Relaxed structures from a DFT study of Tl on Si's site at the I3 (T2) stacking fault on (0001) in Si (P63/mmc)

They can include metastable forms, forms that only their symmetry keeps from distorting, and reference structures, such as a clean host or a free molecule. Many lattices were held, and may come from another functional. Learned potentials proposed many of the starting structures, and made any amorphous part.

A periodic cell with the fault and a point defect at one site (239 Si and 1 Tl atoms, charge -1), relaxed in r2SCAN:
240
Lattice="11.487 -6.632 0 0 13.264 0 0 0 31.6319" pbc="T T T"
Si 5.744 -3.315 0.024
Si 9.574 -3.316 0.024
Si 0.001 0 0.024
Si 3.829 0 0.024
Si 7.658 0 0.024
Si 1.915 3.316 0.024
Si 5.743 3.316 0.024
Si 9.573 3.317 0.024
Si 0.001 6.632 0.024
Si 3.829 6.632 0.024
Si 7.659 6.632 0.024
Si 1.915 9.949 0.024
Si 5.744 -3.315 2.391
Si 9.575 -3.317 2.39
Si 0.001 0.001 2.392
Si 3.829 0 2.392
Si 7.658 0 2.391
Si 1.915 3.316 2.392
Si 5.743 3.315 2.39
Si 9.573 3.317 2.391
Si 0.001 6.632 2.391
Si 3.829 6.632 2.391
Si 7.659 6.632 2.391
Si 1.915 9.95 2.39
Si 7.66 -4.421 3.188
Si 1.915 -1.104 3.193
Si 5.744 -1.105 3.193
Si 9.573 -1.106 3.188
Si 0.001 2.211 3.193
Si 3.829 2.211 3.193
Si 7.658 2.211 3.188
Si 1.915 5.526 3.192
Si 5.744 5.526 3.188
Si 9.574 5.527 3.192
Si 0.001 8.844 3.188
Si 3.829 8.843 3.188
Si 7.661 -4.421 5.554
Si 1.915 -1.104 5.561
Si 5.744 -1.105 5.561
Si 9.574 -1.107 5.554
Si 0.002 2.211 5.561
Si 3.828 2.21 5.561
Si 7.657 2.211 5.554
Si 1.915 5.527 5.56
Si 5.743 5.525 5.554
Si 9.574 5.527 5.56
Si 0.002 8.845 5.554
Si 3.829 8.845 5.554
Si 9.574 -3.316 6.359
Si 0.001 0.001 6.364
Si 3.829 0 6.364
Si 7.662 0.001 6.352
Si 11.485 0.003 6.352
Si 1.915 3.316 6.364
Si 5.743 3.316 6.359
Si 9.572 3.313 6.352
Si 3.832 6.635 6.352
Si 7.655 6.633 6.352
Si 1.915 9.949 6.359
Si 5.745 9.945 6.352
Si 9.576 -3.317 8.728
Si 3.832 -0.001 8.733
Si 7.666 0 8.717
Si 11.484 0.007 8.717
Si 1.915 3.319 8.732
Si 5.741 3.314 8.728
Si 9.569 3.31 8.717
Si 3.833 6.639 8.717
Si 7.651 6.632 8.717
Si 11.485 6.631 8.733
Si 5.748 9.942 8.717
Si 1.915 9.951 8.728
Si 7.661 -4.424 9.525
Si 1.915 -1.105 9.536
Si 5.758 -1.113 9.505
Si 9.577 -1.105 9.525
Si 0.001 2.211 9.535
Si 3.829 2.211 9.536
Si 7.656 2.208 9.525
Si 1.915 5.543 9.505
Si 5.74 5.526 9.525
Si 9.559 5.519 9.505
Si -0.001 8.847 9.525
Si 3.831 8.847 9.525
Si 1.915 -1.102 11.909
Si 5.76 -1.115 11.865
Si 9.577 -1.104 11.897
Si 0.004 2.209 11.909
Si 3.826 2.209 11.909
Si 7.657 2.207 11.897
Si 11.484 2.214 11.897
Si 1.915 5.545 11.865
Si 5.74 5.527 11.897
Si 9.556 5.517 11.864
Si 3.832 8.846 11.897
Si 7.66 8.839 11.897
Si 5.749 -3.316 12.69
Si 9.574 -3.317 12.693
Si 3.861 -0.019 12.671
Si 7.661 -0.005 12.69
Si 5.743 3.315 12.694
Si 9.567 3.316 12.69
Si 1.915 3.352 12.671
Si 0.003 6.636 12.69
Si 3.827 6.637 12.69
Si 7.655 6.627 12.69
Si 11.455 6.613 12.671
Si 1.914 9.949 12.694
Si 9.586 -3.323 15.048
Si 3.966 -0.079 14.991
Si 7.691 -0.008 15.045
Si 11.479 0.032 15.045
Si 5.731 3.309 15.048
Si 9.549 3.292 15.045
Si 1.915 3.473 14.991
Si 7.626 6.623 15.045
Si 11.352 6.554 14.991
Si 3.839 6.665 15.045
Si 5.768 9.925 15.046
Si 1.915 9.963 15.048
Si 7.669 -2.216 15.831
Si 11.483 -2.165 15.825
Si 5.786 1.086 15.825
Si 9.573 1.106 15.835
Si 7.647 4.415 15.831
Si 11.45 4.394 15.825
Si 3.834 4.467 15.825
Si 1.915 7.75 15.831
Si 5.744 7.737 15.835
Si 9.531 7.719 15.825
Si 3.866 11.026 15.825
Tl 1.915 1.105 15.858
Si 9.58 -5.532 18.202
Si 3.831 -2.202 18.203
Si 7.66 -2.212 18.206
Si 5.737 1.099 18.203
Si 9.573 1.105 18.21
Si 0.009 4.418 18.203
Si 3.82 4.418 18.203
Si 7.657 4.42 18.206
Si 11.486 4.431 18.203
Si 1.915 7.739 18.206
Si 5.744 7.737 18.21
Si 1.915 1.105 18.394
Si 5.741 -3.313 19.001
Si 9.577 -3.318 18.995
Si 3.84 -0.006 19.049
Si 7.655 0.001 19.001
Si 1.915 3.328 19.049
Si 5.74 3.314 18.995
Si 9.576 3.319 19.001
Si 0.002 6.628 19.001
Si 3.828 6.628 19.001
Si 7.663 6.633 19
Si 11.477 6.626 19.049
Si 1.915 9.953 18.994
Si 9.575 -3.318 21.35
Si 5.741 3.314 21.35
Si 1.915 9.951 21.35
Si 5.747 -3.315 21.355
Si 3.853 -0.014 21.384
Si 7.659 -0.003 21.355
Si 1.915 3.343 21.384
Si 9.569 3.317 21.355
Si 0.003 6.634 21.355
Si 3.827 6.634 21.355
Si 7.657 6.629 21.354
Si 11.464 6.618 21.384
Si 7.66 -4.424 22.147
Si 9.576 -1.106 22.147
Si 7.656 2.208 22.147
Si 5.741 5.526 22.147
Si -0.001 8.845 22.147
Si 3.83 8.845 22.147
Si 1.915 -1.105 22.152
Si 5.759 -1.114 22.176
Si 0.001 2.21 22.152
Si 3.829 2.21 22.152
Si 1.915 5.544 22.176
Si 9.558 5.518 22.175
Si 7.66 -4.423 24.519
Si 1.915 -1.107 24.521
Si 5.753 -1.11 24.537
Si 9.575 -1.106 24.519
Si -0.001 2.211 24.521
Si 3.831 2.212 24.521
Si 7.658 2.209 24.519
Si 1.915 5.537 24.537
Si 5.742 5.527 24.519
Si 9.564 5.522 24.537
Si 0 8.844 24.519
Si 3.831 8.845 24.519
Si 9.573 -3.316 25.321
Si 3.831 -0.001 25.32
Si 7.664 0.001 25.326
Si 11.484 0.004 25.326
Si 1.915 3.318 25.32
Si 5.744 3.316 25.321
Si 9.571 3.311 25.326
Si 3.833 6.636 25.326
Si 7.653 6.633 25.326
Si 11.486 6.631 25.32
Si 1.915 9.947 25.321
Si 5.746 9.943 25.326
Si 9.572 -3.316 27.689
Si 0.001 0 27.687
Si 3.83 0 27.687
Si 7.661 0.001 27.692
Si 11.486 0.001 27.692
Si 1.915 3.316 27.687
Si 5.745 3.317 27.689
Si 9.573 3.314 27.692
Si 3.832 6.633 27.692
Si 7.657 6.633 27.692
Si 1.915 9.947 27.689
Si 5.744 9.946 27.692
Si 7.659 -4.421 28.491
Si 1.915 -1.105 28.487
Si 5.744 -1.105 28.487
Si 9.573 -1.106 28.491
Si 0.001 2.211 28.487
Si 3.83 2.211 28.487
Si 7.658 2.211 28.491
Si 1.915 5.527 28.487
Si 5.744 5.526 28.491
Si 9.573 5.527 28.487
Si 0.001 8.843 28.491
Si 3.829 8.843 28.491
Si 7.659 -4.421 30.858
Si 1.915 -1.105 30.855
Si 5.744 -1.105 30.855
Si 9.573 -1.105 30.858
Si 0.001 2.211 30.855
Si 3.83 2.211 30.855
Si 7.658 2.211 30.858
Si 1.915 5.527 30.855
Si 5.744 5.527 30.858
Si 9.574 5.527 30.855
Si 0.001 8.843 30.858
Si 3.83 8.843 30.858

A periodic cell with the fault and a point defect at one site (239 Si and 1 Tl atoms, charge -1), relaxed in r2SCAN:
240
Lattice="11.487 -6.632 0 0 13.264 0 0 0 31.6319" pbc="T T T"
Si 5.744 -3.316 0.02
Si 9.573 -3.316 0.023
Si 0 0 0.023
Si 3.829 0 0.023
Si 7.658 0 0.021
Si 1.914 3.316 0.023
Si 5.744 3.316 0.02
Si 9.573 3.317 0.023
Si 0 6.632 0.02
Si 3.829 6.632 0.021
Si 7.659 6.632 0.023
Si 1.915 9.949 0.023
Si 5.743 -3.316 2.386
Si 9.573 -3.316 2.39
Si 0 0 2.39
Si 3.829 -0.001 2.39
Si 7.658 0 2.388
Si 1.914 3.316 2.39
Si 5.744 3.316 2.386
Si 9.572 3.316 2.39
Si 0 6.631 2.386
Si 3.829 6.632 2.388
Si 7.658 6.631 2.39
Si 1.915 9.948 2.39
Si 7.657 -4.42 3.185
Si 1.915 -1.105 3.191
Si 5.745 -1.106 3.188
Si 9.573 -1.104 3.188
Si 0 2.211 3.191
Si 3.831 2.212 3.185
Si 7.657 2.21 3.188
Si 1.915 5.528 3.188
Si 5.743 5.526 3.188
Si 9.573 5.527 3.191
Si 0 8.841 3.185
Si 3.831 8.842 3.188
Si 7.655 -4.419 5.551
Si 1.915 -1.105 5.559
Si 5.746 -1.106 5.555
Si 9.572 -1.103 5.555
Si 0 2.211 5.559
Si 3.833 2.213 5.551
Si 7.656 2.209 5.555
Si 1.915 5.529 5.555
Si 5.741 5.526 5.555
Si 9.573 5.527 5.559
Si 0 8.839 5.551
Si 3.831 8.841 5.555
Si 9.568 -3.314 6.348
Si 3.834 0.003 6.348
Si 1.919 3.318 6.348
Si 9.573 3.31 6.348
Si 7.653 6.635 6.348
Si 1.914 9.943 6.348
Si 5.743 -3.315 6.359
Si 0 0 6.363
Si 7.658 0 6.36
Si 5.745 3.317 6.359
Si 0 6.631 6.359
Si 3.829 6.632 6.36
Si 5.745 -3.317 8.729
Si 9.566 -3.31 8.712
Si 0 0 8.732
Si 3.838 0.003 8.712
Si 7.658 0 8.73
Si 1.921 3.322 8.712
Si 5.743 3.316 8.729
Si 9.57 3.307 8.712
Si 0 6.633 8.729
Si 3.829 6.632 8.73
Si 7.649 6.635 8.712
Si 1.917 9.939 8.712
Si 7.66 -4.422 9.526
Si 1.934 -1.116 9.496
Si 5.744 -1.105 9.528
Si 9.573 -1.105 9.528
Si 0.001 2.233 9.496
Si 3.828 2.21 9.526
Si 7.658 2.211 9.528
Si 1.915 5.527 9.528
Si 5.744 5.527 9.528
Si 9.554 5.516 9.496
Si 0 8.845 9.526
Si 3.829 8.843 9.528
Si 7.656 -4.42 11.9
Si 1.925 -1.111 11.854
Si 5.738 -1.101 11.901
Si 9.572 -1.113 11.901
Si 0 2.223 11.854
Si 3.831 2.212 11.9
Si 7.665 2.214 11.901
Si 1.916 5.519 11.901
Si 5.75 5.531 11.901
Si 9.563 5.521 11.854
Si 0 8.841 11.9
Si 3.822 8.846 11.901
Si 0 0 12.522
Si 5.739 -3.314 12.695
Si 9.575 -3.324 12.698
Si 3.821 0.002 12.698
Si 7.658 0 12.69
Si 1.912 3.308 12.698
Si 5.748 3.318 12.695
Si 9.579 3.322 12.698
Si 0 6.627 12.695
Si 3.829 6.632 12.69
Si 7.666 6.634 12.698
Si 1.908 9.954 12.698
Tl 0 0.001 15.039
Si 7.658 0 15.041
Si 3.829 6.632 15.041
Si 5.734 -3.311 15.051
Si 9.54 -3.29 15.057
Si 3.869 0.017 15.057
Si 1.949 3.342 15.057
Si 5.754 3.322 15.051
Si 9.568 3.274 15.057
Si 0 6.621 15.051
Si 7.619 6.649 15.057
Si 1.921 9.907 15.057
Si 3.818 -2.203 15.839
Si 7.637 -2.185 15.833
Si 5.776 1.112 15.833
Si 9.561 1.074 15.833
Si 0.001 4.408 15.839
Si 3.851 4.447 15.833
Si 7.671 4.428 15.839
Si 1.926 7.707 15.833
Si 5.711 7.743 15.833
Si 9.431 -5.445 15.903
Si 2.056 1.187 15.903
Si 0 10.89 15.903
Si 9.546 -5.511 18.241
Si 3.824 -2.208 18.215
Si 7.656 -2.207 18.208
Si 1.942 1.121 18.242
Si 5.748 1.106 18.209
Si 9.571 1.101 18.209
Si 0 4.415 18.215
Si 3.832 4.425 18.209
Si 7.664 4.424 18.215
Si 1.916 7.733 18.209
Si 5.739 7.738 18.209
Si 0 11.022 18.241
Si 5.741 -3.314 19.003
Si 9.568 -3.307 19.023
Si 0.001 0 18.976
Si 3.84 0 19.023
Si 7.658 0 19.008
Si 1.92 3.325 19.023
Si 5.747 3.318 19.003
Si 9.568 3.307 19.023
Si 0 6.629 19.003
Si 3.829 6.632 19.008
Si 7.648 6.632 19.023
Si 1.92 9.939 19.023
Si 0 0 21.333
Si 5.745 -3.317 21.356
Si 9.572 -3.306 21.367
Si 3.838 -0.005 21.368
Si 7.658 0 21.36
Si 1.915 3.326 21.368
Si 5.742 3.315 21.356
Si 9.564 3.311 21.368
Si 0 6.633 21.356
Si 3.829 6.632 21.36
Si 7.649 6.627 21.368
Si 1.923 9.943 21.368
Si 1.913 -1.104 22.146
Si 0 2.208 22.146
Si 9.575 5.528 22.146
Si 7.658 -4.421 22.153
Si 5.749 -1.109 22.16
Si 9.574 -1.099 22.16
Si 3.829 2.211 22.152
Si 7.652 2.208 22.16
Si 1.914 5.533 22.16
Si 5.739 5.523 22.16
Si 0 8.843 22.152
Si 3.835 8.84 22.16
Si 7.658 -4.421 24.522
Si 1.914 -1.105 24.517
Si 5.747 -1.107 24.527
Si 9.573 -1.102 24.527
Si 0 2.21 24.517
Si 3.83 2.211 24.522
Si 7.655 2.21 24.527
Si 1.914 5.53 24.527
Si 5.741 5.525 24.527
Si 9.574 5.527 24.517
Si 0 8.842 24.522
Si 3.833 8.842 24.527
Si 5.745 -3.317 25.326
Si 9.574 -3.316 25.319
Si 0 0 25.319
Si 3.829 -0.001 25.319
Si 7.658 0 25.327
Si 1.914 3.316 25.319
Si 5.742 3.315 25.326
Si 9.572 3.317 25.319
Si 0 6.634 25.326
Si 3.829 6.632 25.327
Si 7.659 6.631 25.319
Si 1.915 9.949 25.319
Si 5.745 -3.317 27.691
Si 9.573 -3.316 27.687
Si 0 0 27.686
Si 3.829 0 27.686
Si 7.658 0 27.692
Si 1.914 3.316 27.687
Si 5.743 3.315 27.691
Si 9.573 3.317 27.687
Si 0 6.633 27.691
Si 3.829 6.632 27.692
Si 7.659 6.632 27.687
Si 1.915 9.949 27.687
Si 7.66 -4.422 28.488
Si 1.915 -1.105 28.487
Si 5.743 -1.105 28.488
Si 9.573 -1.106 28.488
Si 0 2.21 28.487
Si 3.828 2.21 28.488
Si 7.659 2.211 28.488
Si 1.915 5.526 28.488
Si 5.745 5.527 28.488
Si 9.573 5.527 28.487
Si 0 8.845 28.488
Si 3.829 8.843 28.488
Si 7.659 -4.422 30.855
Si 1.915 -1.105 30.854
Si 5.743 -1.105 30.855
Si 9.573 -1.106 30.855
Si 0 2.211 30.854
Si 3.829 2.21 30.855
Si 7.659 2.211 30.855
Si 1.915 5.526 30.855
Si 5.745 5.527 30.855
Si 9.573 5.527 30.854
Si 0 8.844 30.855
Si 3.829 8.843 30.855

A periodic cell with the fault and a point defect at one site (239 Si and 1 Tl atoms, charge -1), relaxed in r2SCAN:
240
Lattice="11.487 -6.632 0 0 13.264 0 0 0 31.6319" pbc="T T T"
Si 5.743 -3.316 0.02
Si 9.573 -3.316 0.025
Si 0 0 0.026
Si 3.828 -0.001 0.024
Si 7.658 0 0.02
Si 1.914 3.316 0.024
Si 5.744 3.316 0.02
Si 9.572 3.317 0.025
Si 0 6.632 0.02
Si 3.829 6.632 0.02
Si 7.659 6.631 0.025
Si 1.915 9.949 0.025
Si 5.744 -3.316 2.386
Si 9.574 -3.316 2.392
Si 0 0 2.394
Si 3.828 -0.001 2.392
Si 7.658 0 2.386
Si 1.913 3.316 2.392
Si 5.744 3.316 2.385
Si 9.572 3.317 2.392
Si 0 6.632 2.385
Si 3.829 6.632 2.386
Si 7.659 6.631 2.392
Si 1.915 9.949 2.392
Si 7.657 -4.42 3.185
Si 1.914 -1.105 3.197
Si 5.745 -1.107 3.187
Si 9.573 -1.103 3.187
Si 0 2.21 3.196
Si 3.831 2.212 3.185
Si 7.656 2.21 3.187
Si 1.915 5.529 3.187
Si 5.742 5.525 3.187
Si 9.574 5.527 3.197
Si 0 8.841 3.185
Si 3.831 8.842 3.187
Si 7.655 -4.419 5.551
Si 1.913 -1.105 5.566
Si 5.747 -1.108 5.553
Si 9.572 -1.102 5.554
Si 0 2.208 5.566
Si 3.833 2.213 5.55
Si 7.654 2.209 5.554
Si 1.914 5.531 5.554
Si 5.74 5.525 5.554
Si 9.575 5.528 5.566
Si 0 8.839 5.55
Si 3.833 8.841 5.554
Si 9.566 -3.311 6.348
Si 3.837 0.003 6.347
Si 1.921 3.321 6.347
Si 9.571 3.308 6.348
Si 7.651 6.635 6.348
Si 1.915 9.939 6.348
Si 5.743 -3.316 6.36
Si 0 0 6.382
Si 7.658 0 6.357
Si 5.743 3.316 6.36
Si 0 6.631 6.36
Si 3.829 6.632 6.357
Si 5.747 -3.318 8.731
Si 9.568 -3.307 8.71
Si 3.84 0 8.71
Si 7.658 0 8.727
Si 1.92 3.326 8.71
Si 5.74 3.314 8.73
Si 9.566 3.306 8.71
Si -0.001 6.636 8.731
Si 3.829 6.632 8.726
Si 7.647 6.631 8.71
Si 1.92 9.938 8.71
Si 0 -0.001 8.757
Si 7.664 -4.425 9.523
Si 1.942 -1.121 9.498
Si 5.747 -1.107 9.53
Si 9.571 -1.102 9.53
Si 0.001 2.241 9.498
Si 3.823 2.207 9.523
Si 7.654 2.208 9.53
Si 1.915 5.531 9.53
Si 5.74 5.526 9.53
Si 9.546 5.511 9.498
Si 0 8.849 9.523
Si 3.832 8.84 9.53
Si 2.056 -1.188 11.835
Si 0 2.373 11.835
Si 9.432 5.445 11.834
Si 7.67 -4.429 11.898
Si 5.776 -1.111 11.904
Si 9.561 -1.075 11.904
Si 3.817 2.203 11.897
Si 7.636 2.186 11.904
Si 5.711 5.521 11.904
Si 1.926 5.557 11.904
Si 3.85 8.817 11.904
Si -0.001 8.856 11.898
Si 5.753 -3.322 12.686
Si 9.567 -3.275 12.679
Tl 0 -0.001 12.699
Si 3.868 -0.016 12.679
Si 7.658 0 12.695
Si 5.733 3.31 12.685
Si 9.538 3.29 12.679
Si 1.92 3.357 12.679
Si 0 6.643 12.685
Si 3.829 6.631 12.694
Si 7.619 6.615 12.679
Si 1.947 9.922 12.679
Si 5.748 -3.319 15.041
Si 9.579 -3.323 15.038
Si 3.821 -0.002 15.038
Si 7.658 -0.001 15.045
Si 1.909 3.309 15.038
Si 5.739 3.314 15.041
Si 9.574 3.324 15.039
Si -0.001 6.636 15.041
Si 3.828 6.632 15.045
Si 7.666 6.63 15.038
Si 1.912 9.956 15.038
Si 0.001 0 15.216
Si 3.831 -2.212 15.835
Si 7.665 -2.214 15.834
Si 5.737 1.101 15.834
Si 9.57 1.112 15.834
Si 0 4.423 15.835
Si 3.821 4.418 15.834
Si 7.656 4.42 15.835
Si 1.915 7.745 15.834
Si 5.748 7.732 15.834
Si 9.562 -5.521 15.882
Si 1.925 1.111 15.883
Si -0.001 11.041 15.883
Si 9.553 -5.516 18.242
Si 3.827 -2.21 18.211
Si 7.657 -2.211 18.209
Si 1.935 1.116 18.243
Si 5.744 1.106 18.209
Si 9.572 1.105 18.209
Si 0 4.418 18.211
Si 3.829 4.421 18.209
Si 7.66 4.423 18.211
Si 1.914 7.737 18.209
Si 5.743 7.738 18.209
Si 0 11.03 18.242
Si 5.742 -3.315 19.004
Si 9.57 -3.307 19.021
Si 0 0 18.999
Si 3.839 -0.003 19.02
Si 7.658 0 19.003
Si 1.917 3.325 19.021
Si 5.745 3.317 19.004
Si 9.565 3.309 19.021
Si 0 6.63 19.004
Si 3.829 6.632 19.003
Si 7.649 6.63 19.021
Si 1.921 9.941 19.021
Si 5.744 -3.317 21.356
Si 9.573 -3.31 21.366
Si 0 0 21.351
Si 3.834 -0.004 21.366
Si 7.658 0 21.356
Si 1.914 3.323 21.366
Si 5.742 3.315 21.356
Si 9.566 3.313 21.366
Si -0.001 6.632 21.356
Si 3.828 6.632 21.356
Si 7.652 6.628 21.366
Si 1.92 9.945 21.366
Si 7.658 -4.421 22.153
Si 1.914 -1.105 22.152
Si 5.748 -1.108 22.157
Si 9.572 -1.101 22.158
Si 0 2.21 22.152
Si 3.829 2.21 22.152
Si 7.653 2.208 22.158
Si 1.914 5.532 22.158
Si 5.739 5.524 22.158
Si 9.573 5.527 22.152
Si -0.001 8.842 22.153
Si 3.833 8.84 22.158
Si 7.658 -4.421 24.522
Si 1.914 -1.105 24.521
Si 5.745 -1.107 24.525
Si 9.573 -1.103 24.526
Si 0 2.21 24.521
Si 3.829 2.211 24.522
Si 7.656 2.209 24.525
Si 1.914 5.529 24.525
Si 5.741 5.525 24.525
Si 9.572 5.527 24.521
Si 0 8.842 24.522
Si 3.831 8.842 24.525
Si 5.744 -3.317 25.325
Si 9.572 -3.316 25.321
Si 0 0 25.321
Si 3.829 -0.001 25.321
Si 7.658 0 25.325
Si 1.914 3.316 25.321
Si 5.742 3.315 25.324
Si 9.572 3.316 25.321
Si 0 6.633 25.325
Si 3.829 6.632 25.325
Si 7.657 6.631 25.321
Si 1.915 9.948 25.321
Si 5.744 -3.316 27.691
Si 9.572 -3.317 27.688
Si 0 0 27.688
Si 3.828 0 27.688
Si 7.658 0 27.691
Si 1.914 3.315 27.688
Si 5.743 3.316 27.691
Si 9.573 3.316 27.688
Si 0 6.633 27.691
Si 3.829 6.632 27.691
Si 7.658 6.632 27.688
Si 1.914 9.948 27.688
Si 7.659 -4.422 28.489
Si 1.914 -1.105 28.488
Si 5.743 -1.105 28.488
Si 9.572 -1.106 28.488
Si 0 2.21 28.488
Si 3.828 2.21 28.489
Si 7.659 2.211 28.488
Si 1.915 5.526 28.488
Si 5.744 5.527 28.488
Si 9.573 5.527 28.489
Si 0 8.844 28.489
Si 3.828 8.843 28.488
Si 7.659 -4.422 30.857
Si 1.914 -1.105 30.856
Si 5.743 -1.105 30.855
Si 9.573 -1.106 30.855
Si 0 2.21 30.856
Si 3.828 2.21 30.856
Si 7.659 2.211 30.855
Si 1.915 5.526 30.854
Si 5.745 5.527 30.855
Si 9.573 5.527 30.856
Si 0 8.844 30.857
Si 3.828 8.843 30.855

A periodic cell with the fault and a point defect at one site (239 Si and 1 Tl atoms, charge -1), relaxed in r2SCAN:
240
Lattice="11.487 -6.632 0 0 13.264 0 0 0 31.6319" pbc="T T T"
Si 9.572 -3.316 0.02
Si 3.83 -0.001 0.024
Si 7.66 -0.002 0.018
Si 1.915 3.315 0.024
Si 5.744 3.315 0.024
Si 9.574 3.316 0.02
Si -0.001 6.632 0.02
Si 3.83 6.633 0.018
Si 7.66 6.632 0.02
Si 1.915 9.946 0.02
Si 5.744 9.946 0.02
Si -0.001 13.263 0.018
Si 9.571 -3.316 2.387
Si 3.83 -0.001 2.391
Si 7.662 -0.003 2.384
Si 11.486 0.001 2.387
Si 1.915 3.315 2.391
Si 5.745 3.315 2.392
Si 9.576 3.317 2.387
Si 3.83 6.635 2.383
Si 7.661 6.633 2.387
Si 11.485 6.629 2.383
Si 1.915 9.945 2.387
Si 5.745 9.945 2.388
Si 7.659 -4.422 3.191
Si 11.484 -4.425 3.181
Si 5.749 -1.109 3.181
Si 9.574 -1.106 3.192
Si 3.83 2.21 3.194
Si 7.664 2.207 3.181
Si 1.916 5.532 3.181
Si 5.744 5.532 3.181
Si 9.573 5.526 3.192
Si 0.001 8.842 3.191
Si 3.83 8.843 3.192
Si 1.911 12.155 3.181
Si 11.479 -4.424 5.546
Si 5.751 -1.113 5.546
Si 7.668 2.208 5.546
Si 1.913 5.535 5.546
Si 5.748 5.535 5.546
Si 1.909 12.151 5.546
Si 7.659 -4.422 5.561
Si 9.571 -1.104 5.563
Si 3.83 2.21 5.563
Si 9.577 5.528 5.562
Si 0.001 8.842 5.561
Si 3.831 8.839 5.562
Si 3.83 -0.022 6.329
Si 1.897 3.326 6.329
Si 5.763 3.326 6.329
Si 9.572 -3.316 6.361
Si 0.005 0.001 6.362
Si 7.655 0.002 6.362
Si 9.575 3.316 6.361
Si -0.001 6.632 6.361
Si 3.83 6.627 6.362
Si 7.661 6.632 6.361
Si 1.916 9.945 6.361
Si 5.745 9.945 6.361
Si 5.745 -3.312 8.732
Si 9.577 -3.319 8.732
Si 0.005 0.002 8.735
Si 3.829 -0.01 8.684
Si 7.655 0.002 8.735
Si 1.907 3.32 8.684
Si 5.752 3.32 8.683
Si 9.57 3.313 8.732
Si 0.005 6.63 8.732
Si 3.83 6.626 8.735
Si 7.655 6.63 8.732
Si 1.915 9.951 8.732
Si 3.83 2.21 9.361
Si 7.659 -4.422 9.531
Si 1.924 -1.102 9.533
Si 5.735 -1.102 9.533
Si 9.572 -1.105 9.529
Si 0.009 2.216 9.533
Si 7.651 2.216 9.532
Si 1.914 5.516 9.533
Si 5.746 5.516 9.532
Si 9.575 5.527 9.529
Si 0.001 8.842 9.53
Si 3.83 8.84 9.529
Si 7.658 -4.422 11.902
Si 11.445 -4.403 11.909
Si 5.749 -1.151 11.909
Si 9.562 -1.1 11.903
Tl 3.829 2.21 11.892
Si 7.7 2.229 11.909
Si 9.584 5.533 11.903
Si 1.878 5.553 11.909
Si 5.781 5.553 11.909
Si 0 8.842 11.902
Si 3.829 8.829 11.903
Si 1.91 12.112 11.909
Si 9.54 -3.308 12.69
Si 3.829 -0.16 12.746
Si 0.013 0.007 12.687
Si 7.645 0.007 12.687
Si 11.463 0.022 12.69
Si 9.604 3.325 12.69
Si 1.776 3.395 12.747
Si 5.881 3.395 12.746
Si 3.829 6.616 12.687
Si 7.682 6.654 12.69
Si 1.906 9.915 12.69
Si 5.751 9.915 12.69
Si 9.57 -3.311 15.046
Si 0.001 0 15.042
Si 7.657 0.001 15.042
Si 11.482 -0.001 15.046
Si 9.575 3.321 15.046
Si 3.829 6.631 15.041
Si 7.664 6.631 15.046
Si 1.918 9.943 15.046
Si 5.741 9.943 15.046
Si 3.829 -0.039 15.066
Si 1.881 3.335 15.067
Si 5.776 3.335 15.066
Si 9.574 -5.523 15.837
Si 7.654 -2.212 15.838
Si 1.917 1.107 15.826
Si 5.74 1.107 15.826
Si 9.571 1.109 15.837
Si 3.828 4.417 15.826
Si 1.912 7.734 15.837
Si 5.747 7.734 15.837
Si 0.004 11.052 15.838
Si 11.469 -2.201 15.874
Si 7.675 4.431 15.874
Si 3.829 11.033 15.874
Si 9.575 -5.523 18.211
Si 7.653 -2.21 18.211
Si 11.472 -2.202 18.235
Si 1.914 1.105 18.201
Si 5.743 1.106 18.201
Si 9.569 1.109 18.211
Si 3.828 4.421 18.201
Si 7.672 4.429 18.235
Si 1.913 7.733 18.211
Si 5.745 7.733 18.211
Si 3.829 11.036 18.235
Si 0.004 11.054 18.211
Si 9.564 -3.316 19.015
Si 0.002 0.001 19.004
Si 3.829 -0.003 18.999
Si 7.655 0.002 19.004
Si 11.483 0.007 19.015
Si 1.912 3.317 18.999
Si 5.745 3.317 19
Si 9.58 3.316 19.015
Si 3.829 6.629 19.003
Si 7.662 6.639 19.015
Si 1.91 9.941 19.015
Si 5.748 9.941 19.015
Si 9.568 -3.318 21.363
Si 0.001 0 21.354
Si 3.829 0 21.35
Si 7.657 0 21.354
Si 11.486 0.004 21.363
Si 1.915 3.315 21.35
Si 5.742 3.315 21.351
Si 9.576 3.314 21.363
Si 3.829 6.631 21.354
Si 7.659 6.636 21.363
Si 1.911 9.945 21.363
Si 5.746 9.945 21.363
Si 1.915 -1.105 22.149
Si 5.742 -1.105 22.149
Si 0.001 2.211 22.149
Si 3.829 2.21 22.148
Si 7.657 2.211 22.149
Si 1.914 5.525 22.149
Si 5.744 5.526 22.149
Si 7.658 -4.421 22.163
Si 9.571 -1.105 22.152
Si 9.574 5.527 22.151
Si 0 8.843 22.163
Si 3.829 8.841 22.151
Si 7.658 -4.422 24.528
Si 1.915 -1.105 24.519
Si 5.743 -1.105 24.519
Si 9.572 -1.105 24.521
Si 0.001 2.211 24.519
Si 3.829 2.21 24.518
Si 7.657 2.21 24.519
Si 1.915 5.526 24.518
Si 5.743 5.526 24.519
Si 9.573 5.527 24.521
Si 0 8.842 24.528
Si 3.829 8.841 24.521
Si 5.742 -3.315 25.32
Si 9.574 -3.316 25.32
Si 0.001 0 25.319
Si 3.829 0 25.319
Si 7.657 0 25.319
Si 1.915 3.315 25.319
Si 5.743 3.315 25.319
Si 9.571 3.316 25.32
Si 0 6.63 25.32
Si 3.829 6.631 25.319
Si 7.658 6.63 25.32
Si 1.916 9.949 25.32
Si 5.743 -3.316 27.687
Si 9.574 -3.317 27.687
Si 0.001 0 27.686
Si 3.829 0 27.686
Si 7.658 0 27.687
Si 1.915 3.315 27.686
Si 5.743 3.315 27.686
Si 9.572 3.315 27.687
Si 0.001 6.631 27.686
Si 3.829 6.631 27.686
Si 7.658 6.631 27.686
Si 1.915 9.949 27.686
Si 7.658 -4.422 28.484
Si 1.915 -1.105 28.487
Si 5.744 -1.105 28.487
Si 9.573 -1.106 28.484
Si 0.001 2.21 28.487
Si 3.83 2.21 28.487
Si 7.658 2.21 28.487
Si 1.915 5.526 28.487
Si 5.744 5.526 28.487
Si 9.573 5.526 28.484
Si 0.001 8.842 28.484
Si 3.829 8.842 28.484
Si 7.659 -4.422 30.851
Si 1.916 -1.106 30.854
Si 5.744 -1.106 30.854
Si 9.574 -1.106 30.851
Si 0.001 2.211 30.854
Si 3.83 2.21 30.855
Si 7.659 2.211 30.854
Si 1.915 5.526 30.854
Si 5.745 5.526 30.854
Si 9.573 5.526 30.851
Si 0.001 8.842 30.851
Si 3.83 8.843 30.851
